Relaxed point defects in GaAl4P5 (P21)

Each is one defect in a periodic cell, named by the atoms that it adds and removes. Nearby atoms may have rearranged, and its site needn't be the most stable one. Unless it was free, the lattice is the bulk crystal's, which may come from another functional.

One interstitial Al atom (Al33Ga8P40, charge +2, atomic moments summing to 0.4 μB), loosely relaxed in r2SCAN:
81
Lattice="3.3436 6.3514 -9.6536 3.3436 -6.3514 -9.6536 -13.3788 0 -0.0003" pbc="T T T"
Al 3.839 -0.094 -18.475
Al -2.75 0.002 -18.372
P -3.797 -0.835 -16.422
P 2.809 -0.773 -16.427
Al -5.981 -0.092 -16.423
Al 0.554 0.005 -16.429
Al 5.033 1.227 -16.436
P -7.242 -0.765 -14.505
P -0.526 -0.805 -14.488
Al -2.749 -0.004 -14.466
P -2.794 2.369 -14.483
P 3.918 2.355 -14.519
Al 3.845 -0.093 -14.38
P -6.126 -3.955 -12.568
P 0.559 -3.989 -12.559
Al -3.892 -3.177 -12.564
Al 2.782 -3.198 -12.555
P -3.895 -0.804 -12.565
P 0.557 2.361 -12.583
P 2.761 -0.826 -12.475
Al -6.114 0.01 -12.548
Al 0.544 -0.01 -12.547
P -6.119 2.381 -12.534
Al -3.892 3.182 -12.549
Al 2.759 3.186 -12.515
Al -0.589 -3.165 -10.678
P -0.596 5.516 -10.713
P -9.452 -3.974 -10.644
P -2.793 -3.98 -10.622
Al -7.227 -3.163 -10.637
P -7.242 -0.793 -10.635
P -0.568 -0.803 -10.618
Ga -9.452 0.024 -10.599
Ga -2.802 -0.002 -10.628
P -9.465 2.397 -10.625
P -2.788 2.366 -10.629
Al -0.563 3.141 -10.65
Al -7.233 3.188 -10.609
P -7.24 5.559 -10.624
Ga 2.835 -3.099 -8.776
P -6.133 -3.979 -8.707
P 0.57 -3.994 -8.676
Ga -3.909 -3.154 -8.712
P -3.902 -0.792 -8.705
P 2.79 -0.758 -8.686
Al -6.125 -0.002 -8.706
Al 0.551 0.015 -8.702
P -6.113 2.368 -8.703
P 0.564 2.393 -8.711
Ga -3.89 3.18 -8.707
Ga 2.79 3.179 -8.691
P -3.874 5.553 -8.714
P 2.789 5.588 -8.688
P -9.498 -3.991 -6.767
P -2.819 -3.976 -6.779
Al -7.182 -3.16 -6.77
Al -0.641 -3.118 -6.771
P -7.247 -0.799 -6.772
P -0.555 -0.771 -6.765
Al -9.461 0.017 -6.758
Al -2.792 0.014 -6.784
P -9.459 2.396 -6.773
P -2.779 2.391 -6.774
Al -7.209 3.141 -6.768
Al -0.548 3.17 -6.776
P -3.897 -0.798 -4.862
Al -3.913 -3.167 -4.846
Al -10.547 -3.113 -4.767
P -10.589 -0.766 -4.835
Al -6.126 -0.007 -4.833
Al 0.56 0.015 -4.83
P -6.119 2.364 -4.828
P 0.56 2.394 -4.837
Al -10.586 3.177 -4.848
Al -3.898 3.171 -4.843
P -7.26 -0.799 -2.916
P -0.549 -0.802 -2.905
Al -9.475 0.019 -2.897
Al -2.782 -0.009 -2.943
Ga -12.802 0.009 -0.98
Ga -6.154 0.004 -0.997

P in place of one Al atom (Al71Ga18P91, charge +2), relaxed in r2SCAN:
180
Lattice="10.033 6.3514 -9.6534 -10.0352 6.3514 -9.6539 -3.3436 12.7028 9.6536" pbc="T T T"
Al 0.524 12.731 -16.457
P -0.519 11.899 -14.507
Al -2.773 12.704 -14.498
P -2.789 15.077 -14.479
Al -0.571 15.884 -14.462
P -6.125 8.732 -12.568
P 0.55 8.715 -12.551
Al -3.895 9.541 -12.567
P -3.896 11.906 -12.565
P 2.777 11.898 -12.593
Al 0.551 12.704 -12.552
Al 2.776 9.518 -12.548
P 0.556 15.074 -12.549
Al -3.908 15.867 -12.543
Al -7.268 9.49 -10.661
P -2.78 8.737 -10.636
P 3.901 8.732 -10.625
Al -0.537 9.53 -10.617
Al 6.128 9.526 -10.616
P -7.235 11.863 -10.611
P -0.564 11.902 -10.625
Ga -2.796 12.694 -10.622
Ga 3.897 12.708 -10.638
P -2.791 15.069 -10.614
Al -0.563 15.866 -10.615
P -0.57 18.247 -10.621
Ga -2.796 19.048 -10.615
P -2.782 21.442 -10.616
P -6.127 6.341 -8.692
Al 0.553 6.356 -8.688
Al 7.216 6.355 -8.691
P -6.128 8.602 -8.688
P 0.563 8.726 -8.69
P 7.246 8.728 -8.688
Ga -3.844 9.495 -8.689
Ga 2.792 9.534 -8.697
P -3.919 11.867 -8.693
P 2.781 11.907 -8.712
Al -6.132 12.697 -8.693
Al 0.555 12.704 -8.693
P -6.128 15.067 -8.69
P 0.561 15.08 -8.691
Ga -3.901 15.879 -8.693
Ga 2.791 15.871 -8.691
P -3.908 18.258 -8.685
Al -6.141 19.045 -8.695
Al 0.554 18.997 -8.687
Ga -3.91 22.213 -8.692
P -3.927 24.594 -8.69
P -7.185 5.588 -6.867
P -0.598 5.55 -6.778
P 6.127 5.547 -6.756
Al 3.896 6.352 -6.764
P -9.494 8.734 -6.758
P 3.901 8.727 -6.768
Al -0.534 9.532 -6.758
Al 6.128 9.527 -6.757
P -7.238 11.861 -6.776
P -0.553 11.902 -6.757
P 6.127 11.9 -6.761
Al -9.476 12.687 -6.764
Al -2.785 12.687 -6.764
Al 3.897 12.697 -6.77
P -2.79 15.065 -6.77
P 3.901 15.075 -6.762
Al -7.247 15.868 -6.764
Al -0.558 15.86 -6.756
P -7.25 18.244 -6.758
Al -2.78 19.045 -6.76
P -2.779 21.439 -6.762
Al -0.543 22.181 -6.782
Al -2.811 6.377 -6.713
P -2.778 8.732 -6.744
Al -7.271 9.488 -6.715
P -0.555 18.243 -6.746
P -3.893 5.537 -4.808
P 2.771 5.545 -4.839
Al -6.083 6.376 -4.817
Al 0.539 6.35 -4.831
P -6.122 8.732 -4.811
P 0.553 8.724 -4.824
Al -3.891 9.541 -4.81
Al 2.787 9.516 -4.832
P -10.591 11.907 -4.828
P -3.896 11.905 -4.826
P 2.785 11.893 -4.836
Al -6.128 12.684 -4.832
Al 0.558 12.697 -4.814
Al 7.24 12.692 -4.828
P -6.136 15.064 -4.833
P 0.555 15.076 -4.82
Al -3.902 15.862 -4.837
Al 2.786 15.871 -4.831
P -3.903 18.245 -4.832
P 2.794 18.256 -4.814
Al 0.554 19.045 -4.813
Al -6.121 19.053 -4.85
P -6.125 21.429 -4.832
P 0.551 21.44 -4.83
Al -3.896 22.223 -4.828
P -2.789 2.369 -2.893
Al -0.57 3.176 -2.909
P -0.556 5.546 -2.892
Al 3.898 6.339 -2.907
Al -2.778 6.355 -2.87
P -2.786 8.727 -2.889
P 3.897 8.715 -2.895
Al -7.258 9.533 -2.875
Al -0.554 9.522 -2.887
P -7.249 11.91 -2.896
P -0.557 11.899 -2.879
P 6.128 11.899 -2.892
Al -9.483 12.696 -2.89
Al -2.783 12.702 -2.887
Al 3.896 12.696 -2.902
P -9.482 15.088 -2.887
P -2.795 15.08 -2.894
P 3.907 15.077 -2.899
Al -7.245 15.855 -2.903
Al -0.561 15.872 -2.89
Al 6.135 15.867 -2.899
P -7.239 18.239 -2.913
P -0.574 18.253 -2.882
Al -2.81 19.04 -2.888
Al 3.91 19.046 -2.877
Al -9.43 19.079 -2.902
P 0.542 2.39 -0.96
P -3.912 5.549 -0.966
Ga 0.564 6.343 -0.961
P -6.13 8.73 -0.967
P 0.566 8.719 -0.962
Al -3.903 9.53 -0.958
Al 2.79 9.521 -0.964
P -3.907 11.909 -0.962
P 2.783 11.897 -0.969
Ga -6.134 12.701 -0.96
P -6.134 15.093 -0.961
P 0.558 15.079 -0.961
Al -3.898 15.869 -0.957
Al 2.787 15.869 -0.967
P 2.777 18.247 -0.964
Ga -6.153 19.085 -1.015
Ga 0.549 19.059 -0.962
Ga 0.557 12.702 -0.947
Al -10.58 15.833 -0.939
P -3.945 18.25 -0.938
P -10.535 18.293 -0.86
Ga -0.573 3.198 0.968
P -0.565 5.559 0.96
Al -2.799 6.355 0.965
P -2.786 8.729 0.966
Ga -0.554 9.516 0.964
P -7.243 11.899 0.965
P -0.559 11.892 0.981
Al -2.786 12.691 0.971
P -9.474 15.037 0.965
P -2.783 15.07 0.966
P 3.903 15.073 0.965
Ga -7.273 15.831 0.96
Ga -0.557 15.878 0.958
P -7.36 18.291 0.962
P -0.567 18.254 0.963
P 0.563 8.715 2.899
Al -3.905 9.523 2.894
P -3.902 11.904 2.91
Al -6.136 12.694 2.897
Al 0.558 12.693 2.91
P -6.137 15.089 2.888
P 0.558 15.071 2.889
Al -3.901 15.873 2.882
Al 2.786 15.873 2.891
P -2.789 8.72 4.826
Al -0.564 9.51 4.824
Al -2.786 12.702 4.835
P -2.796 15.076 4.822
Al -7.246 15.858 4.831
Al -0.57 15.877 4.8
P -0.558 11.894 4.871
P -3.866 11.899 6.785
Ga -2.827 12.74 8.734

P in place of one Ga atom (Al72Ga17P91, charge +2), relaxed in r2SCAN:
180
Lattice="10.033 6.3514 -9.6534 -10.0352 6.3514 -9.6539 -3.3436 12.7028 9.6536" pbc="T T T"
Al 0.568 12.699 -16.439
P -0.552 11.885 -14.502
Al -2.742 12.726 -14.489
P -2.781 15.083 -14.497
Al -0.548 15.889 -14.504
P -6.127 8.736 -12.551
Al 0.538 12.725 -12.601
P 0.562 15.08 -12.569
Al -3.926 15.84 -12.589
P 0.552 8.738 -12.546
Al -3.892 9.475 -12.523
Al 2.791 9.515 -12.54
P 2.749 11.896 -12.518
P -3.843 11.939 -12.437
P -2.784 8.685 -10.618
P 3.907 8.719 -10.617
Al -7.257 9.51 -10.621
Al -0.582 9.477 -10.618
Al 6.134 9.52 -10.62
P -7.277 11.89 -10.62
P -0.683 11.939 -10.622
P -2.791 12.694 -10.609
Ga 3.901 12.712 -10.615
P -2.787 14.953 -10.616
Al -0.507 15.839 -10.619
P -0.578 18.211 -10.622
Ga -2.788 19.055 -10.621
P -2.785 21.423 -10.619
P -3.852 11.937 -8.79
Al -6.127 6.341 -8.69
Al 0.552 6.345 -8.686
Al 7.246 6.344 -8.674
P -6.125 8.736 -8.692
P 0.558 8.739 -8.693
P 7.251 8.72 -8.69
Ga -3.889 9.472 -8.715
Ga 2.791 9.528 -8.706
P 2.746 11.905 -8.714
Al -6.171 12.73 -8.732
P -6.15 15.086 -8.689
P 0.569 15.086 -8.675
Ga 2.812 15.89 -8.692
P -3.896 18.22 -8.708
Al -6.134 19.038 -8.694
Al 0.558 19.037 -8.696
Ga -3.899 22.224 -8.694
P -3.907 24.598 -8.692
Al 0.535 12.732 -8.642
Ga -3.93 15.848 -8.642
P -7.247 5.541 -6.761
Al 3.901 6.35 -6.757
P -9.465 8.725 -6.769
P -2.786 8.734 -6.767
P 3.895 8.724 -6.77
Al -7.237 9.521 -6.755
Al -0.55 9.507 -6.752
Al 6.12 9.527 -6.783
P -7.207 11.899 -6.778
P 6.115 11.897 -6.766
Al -9.46 12.703 -6.781
Al -2.737 12.727 -6.755
Al 3.882 12.701 -6.77
P 3.901 15.074 -6.762
P -7.244 18.257 -6.756
P -0.55 18.256 -6.755
Al -2.782 19.034 -6.766
P -2.786 21.413 -6.768
Al -0.554 22.212 -6.766
P 6.129 5.542 -6.715
P -0.549 5.552 -6.744
Al -2.789 6.338 -6.75
P -0.545 11.888 -6.738
P -2.775 15.084 -6.746
Al -7.256 15.884 -6.737
Al -0.543 15.892 -6.742
P -3.905 11.895 -4.877
P -3.918 5.547 -4.818
P 2.824 5.546 -4.805
Al -6.153 6.335 -4.818
Al 0.569 6.341 -4.808
P -6.134 8.714 -4.826
P 0.557 8.718 -4.82
Al -3.908 9.515 -4.831
Al 2.777 9.524 -4.847
P -10.58 11.902 -4.847
P 2.792 11.895 -4.83
Al -6.131 12.703 -4.826
Al 0.571 12.705 -4.799
Al 7.247 12.688 -4.835
P -6.13 15.074 -4.823
P 0.559 15.077 -4.818
Al -10.594 15.866 -4.825
Al -3.91 15.883 -4.809
Al 2.792 15.871 -4.826
P 2.789 18.247 -4.817
P -3.9 18.259 -4.828
Al -6.134 19.046 -4.819
Al 0.564 19.051 -4.817
P -6.136 21.439 -4.817
P 0.551 21.43 -4.823
Al -3.899 22.204 -4.839
P -2.789 2.37 -2.896
Al -0.56 3.161 -2.896
P -0.563 5.54 -2.893
Al -2.793 6.346 -2.894
Al 3.866 6.376 -2.855
P -2.789 8.723 -2.904
P 3.886 8.731 -2.895
Al -7.228 9.528 -2.894
Al -0.563 9.524 -2.892
P -7.249 11.9 -2.899
P -0.564 11.899 -2.893
P 6.147 11.862 -2.885
Al -9.483 12.685 -2.898
Al -2.79 12.697 -2.915
Al 3.909 12.688 -2.895
P -9.482 15.062 -2.892
P -2.786 15.072 -2.9
P 3.907 15.064 -2.896
Al -7.254 15.863 -2.891
Al -0.56 15.88 -2.888
Al 6.132 15.87 -2.895
P -7.255 18.245 -2.895
P -0.558 18.259 -2.888
Al -9.483 19.044 -2.892
Al -2.788 19.048 -2.89
Al 3.901 19.046 -2.881
P 0.556 2.371 -0.963
P -3.911 5.548 -0.965
Ga 0.521 6.36 -0.964
P -6.127 8.728 -0.965
P 0.553 8.731 -0.963
Al -3.895 9.525 -0.968
Al 2.769 9.545 -0.964
P -3.908 11.9 -0.984
P 2.777 11.908 -0.97
Ga -6.132 12.705 -0.966
Ga 0.544 12.712 -0.962
P -6.128 15.08 -0.966
P 0.557 15.084 -0.963
Al -10.588 15.873 -0.963
Al -3.896 15.864 -0.962
Al 2.792 15.861 -0.96
P -3.898 18.245 -0.962
P -10.598 18.254 -0.959
Ga -6.133 18.995 -0.961
Ga 0.561 19.045 -0.955
P 2.787 18.239 -0.946
Ga -0.556 3.176 0.959
P -0.565 5.549 0.965
Al -2.795 6.352 0.963
P -2.784 8.726 0.961
Ga -0.56 9.532 0.966
P -7.243 11.906 0.963
P -0.563 11.903 0.959
Al -2.793 12.696 0.955
P -9.473 15.064 0.958
P -2.782 15.074 0.965
P 3.913 15.066 0.973
Ga -7.242 15.863 0.965
Ga -0.559 15.879 0.962
P -7.245 18.244 0.973
P -0.561 18.258 0.974
P 0.56 8.726 2.892
Al -3.898 9.516 2.894
P -3.902 11.893 2.89
Al -6.129 12.696 2.903
Al 0.552 12.69 2.89
P -6.128 15.075 2.898
P 0.558 15.069 2.889
Al -3.898 15.87 2.893
Al 2.782 15.862 2.894
P -2.788 8.713 4.83
P -0.557 11.897 4.827
Al -2.789 12.694 4.823
P -2.781 15.075 4.828
Al -7.248 15.869 4.826
Al -0.554 15.866 4.816
P -3.902 11.895 6.758
Ga -2.795 12.697 8.686

Ga in place of one P atom (Al72Ga19P89, charge -2), relaxed in r2SCAN:
180
Lattice="10.033 6.3514 -9.6534 -10.0352 6.3514 -9.6539 -3.3436 12.7028 9.6536" pbc="T T T"
Al 0.544 12.707 -16.399
Al -0.563 9.531 -14.474
P -0.569 11.908 -14.469
Al -2.808 12.708 -14.455
P -2.806 15.082 -14.525
Al -0.574 15.862 -14.455
P 0.56 8.707 -12.556
Al -3.91 9.507 -12.557
P -3.913 11.85 -12.555
P 0.609 15.08 -12.562
Al -3.92 15.887 -12.564
P -6.142 8.708 -12.548
Al 2.781 9.526 -12.548
P 2.784 11.902 -12.547
Al 0.545 12.707 -12.524
P -2.787 8.724 -10.614
P 3.902 8.733 -10.623
Al -7.241 9.53 -10.617
Al -0.543 9.51 -10.619
Al 6.133 9.527 -10.635
P -7.239 11.905 -10.62
P -0.555 11.853 -10.621
Ga 3.896 12.708 -10.616
Ga -2.794 12.757 -10.618
Ga -2.762 15.107 -10.647
Al -0.525 15.888 -10.616
P -0.533 18.286 -10.613
Ga -2.797 19.015 -10.605
P -2.79 21.42 -10.609
Al -6.145 6.341 -8.686
Al 0.558 6.34 -8.684
Al 7.242 6.353 -8.686
P -6.144 8.71 -8.689
P 0.565 8.71 -8.687
P 7.249 8.729 -8.719
Ga -3.918 9.522 -8.679
Ga 2.785 9.535 -8.695
P -3.908 11.863 -8.689
P 2.784 11.91 -8.688
Al -6.116 12.708 -8.682
Al 0.545 12.709 -8.717
P -6.157 15.078 -8.651
P 0.613 15.086 -8.681
Ga -3.878 15.862 -8.73
Ga 2.814 15.868 -8.659
P -3.922 18.275 -8.657
Al -6.127 19.061 -8.681
Al 0.561 19.058 -8.689
Ga -3.901 22.23 -8.688
P -3.906 24.612 -8.684
P -0.556 5.54 -6.752
P 6.132 5.553 -6.754
Al -2.785 6.34 -6.758
Al 3.904 6.353 -6.757
P -9.482 8.733 -6.75
P -2.781 8.708 -6.766
P 3.9 8.732 -6.771
Al -7.247 9.521 -6.756
Al -0.565 9.531 -6.776
Al 6.141 9.518 -6.784
P -7.247 11.898 -6.751
P -0.561 11.907 -6.77
P 6.138 11.901 -6.762
Al -2.8 12.71 -6.779
Al 3.909 12.696 -6.759
Al -7.265 15.862 -6.755
Al -0.573 15.858 -6.78
P -7.25 18.247 -6.752
P -0.565 18.248 -6.762
Al -2.798 19.061 -6.759
P -7.256 5.554 -6.749
Al -9.479 12.69 -6.743
P -2.801 15.079 -6.717
P 3.937 15.075 -6.733
P -2.786 21.443 -6.748
Al -0.559 22.232 -6.749
Al 2.789 3.173 -4.823
P -3.9 5.546 -4.825
P 2.785 5.549 -4.828
Al -6.131 6.348 -4.82
Al 0.559 6.35 -4.824
P -6.103 8.722 -4.838
P 0.53 8.727 -4.843
Al -3.883 9.524 -4.839
Al 2.762 9.518 -4.838
P -10.596 11.898 -4.815
P -3.894 11.899 -4.827
P 2.78 11.902 -4.835
Al -6.127 12.694 -4.819
Al 0.553 12.702 -4.838
Al 7.241 12.707 -4.819
P -6.135 15.073 -4.817
P 0.552 15.081 -4.829
Al -10.594 15.879 -4.821
Al -3.894 15.858 -4.809
Al 2.783 15.874 -4.825
P -3.902 18.241 -4.823
P 2.785 18.254 -4.83
Al -6.13 19.038 -4.824
Al 0.548 19.041 -4.834
P -6.129 21.412 -4.831
P 0.557 21.421 -4.822
P -2.785 2.373 -2.909
Al -0.556 3.175 -2.888
P -0.553 5.552 -2.887
Al -2.783 6.348 -2.894
Al 3.923 6.355 -2.899
P -2.782 8.725 -2.896
P 3.862 8.729 -2.933
Al -7.223 9.517 -2.908
Al -0.552 9.523 -2.892
P -7.241 11.899 -2.888
P -0.554 11.903 -2.894
P 6.11 11.935 -2.914
Al -9.473 12.707 -2.885
Al -2.787 12.695 -2.892
Al 3.897 12.71 -2.901
P -9.473 15.087 -2.894
P -2.789 15.071 -2.864
P 3.888 15.091 -2.888
Al -7.243 15.871 -2.888
Al -0.559 15.867 -2.891
Al 6.127 15.867 -2.878
P -7.249 18.248 -2.887
P -0.559 18.247 -2.892
Al -9.482 19.04 -2.886
Al -2.793 19.038 -2.897
Al 3.898 19.049 -2.896
P 0.562 2.384 -0.962
P -3.904 5.552 -0.97
Ga 0.573 6.357 -0.955
P -6.119 8.733 -0.958
P 0.569 8.734 -0.964
Al -3.894 9.518 -0.96
Al 2.818 9.507 -0.955
P -3.9 11.896 -0.96
P 2.797 11.898 -0.961
Ga -6.131 12.7 -0.959
Ga 0.574 12.696 -0.964
P -6.128 15.08 -0.954
P 0.561 15.078 -0.96
Al -10.596 15.86 -0.955
Al 2.784 15.885 -0.955
P -10.602 18.24 -0.96
P -3.906 18.247 -0.957
P 2.782 18.262 -0.965
Ga -6.135 19.063 -0.96
Ga 0.552 19.06 -0.966
Al -3.898 15.872 -0.941
Ga -0.554 3.177 0.968
P -0.555 5.555 0.967
Al -2.786 6.346 0.963
P -2.776 8.725 0.969
Ga -0.546 9.524 0.964
P -7.238 11.901 0.969
P -0.552 11.905 0.965
Al -2.783 12.693 0.968
P -9.469 15.086 0.981
P -2.779 15.071 0.983
P 3.898 15.09 0.971
Ga -7.246 15.885 0.967
Ga -0.552 15.88 0.964
P -7.252 18.258 0.965
P -0.555 18.255 0.964
P 0.539 8.718 2.91
Al -3.879 9.524 2.908
P -3.896 11.903 2.904
Al -6.128 12.697 2.892
Al 0.564 12.697 2.898
P -6.129 15.075 2.896
P 0.558 15.077 2.897
Al -3.899 15.868 2.906
Al 2.789 15.881 2.901
P -2.781 8.736 4.843
P -0.559 11.905 4.83
Al -2.788 12.697 4.841
P -2.786 15.075 4.838
Al -7.25 15.872 4.821
P -3.905 11.9 6.771
Ga -2.789 12.709 8.7
